Relaxed surfaces of LaRuSi3 (I4mm)

Miller indices refer to the conventional cell with roughly a = 4.3 Å, c = 10.0 Å. A slab's termination, or an adsorbate's site, needn't be the most stable one. Unless it was free, the lattice is the bulk crystal's, which may come from another functional.

A (110) slab (6 La, 6 Ru and 18 Si atoms), relaxed in RPBE:
30
Lattice="6.0754 0 0 0 10.0511 0 0 0 24.753" pbc="T T F"
Si 1.196 7.662 8.388
Si 4.879 7.662 8.388
Si 0 9.711 8.519
La 3.038 0.051 9.336
Ru 0 1.82 9.323
Ru 3.038 6.49 9.261
Si 3.038 4.156 9.532
La 0 4.925 9.473
Si 1.574 2.616 10.849
Si 4.502 2.616 10.849
Si 1.701 7.469 11.017
Si 4.374 7.469 11.017
La 0 9.993 12.066
Si 3.038 9.196 12.314
Ru 3.038 1.513 12.373
Si 0 4.171 12.439
Ru 0 6.539 12.38
La 3.038 4.967 12.687
Si 1.337 2.443 13.736
Si 4.739 2.443 13.736
Si 1.464 7.642 13.904
Si 4.611 7.642 13.904
Si 0 9.182 15.221
La 3.038 9.951 15.28
La 0 5.077 15.417
Ru 3.038 6.846 15.43
Ru 0 1.465 15.492
Si 3.038 4.685 16.234
Si 1.841 2.637 16.365
Si 4.234 2.637 16.365

A (110) slab with CO added as an adsorbate (1 C, 6 La, 1 O, 6 Ru and 18 Si atoms), relaxed in RPBE with the first 18 atoms held:
32
Lattice="6.0754 0 0 0 10.0511 0 0 0 24.753" pbc="T T F"
Si 1.196 7.662 7.138
Si 4.879 7.662 7.138
Si 0 9.711 7.269
Ru 3.038 6.49 8.011
La 3.038 0.051 8.086
Ru 0 1.82 8.073
La 0 4.925 8.223
Si 3.038 4.156 8.282
Si 1.574 2.616 9.599
Si 4.502 2.616 9.599
Si 1.701 7.469 9.767
Si 4.374 7.469 9.767
La 0 9.993 10.816
Ru 3.038 1.513 11.123
Ru 0 6.539 11.13
Si 3.038 9.196 11.064
Si 0 4.171 11.189
La 3.038 4.967 11.437
Si 1.382 2.467 12.541
Si 4.694 2.467 12.541
Si 1.475 7.628 12.69
Si 4.601 7.628 12.69
Si 0 9.221 13.888
La 3.038 9.942 14.071
Ru 0 1.456 14.237
La 0 5.028 14.203
Ru 3.038 6.751 14.297
Si 3.038 4.504 14.716
Si 1.842 2.533 15.229
Si 4.233 2.533 15.229
C 3.039 7.61 15.979
O 3.04 8.172 17.017
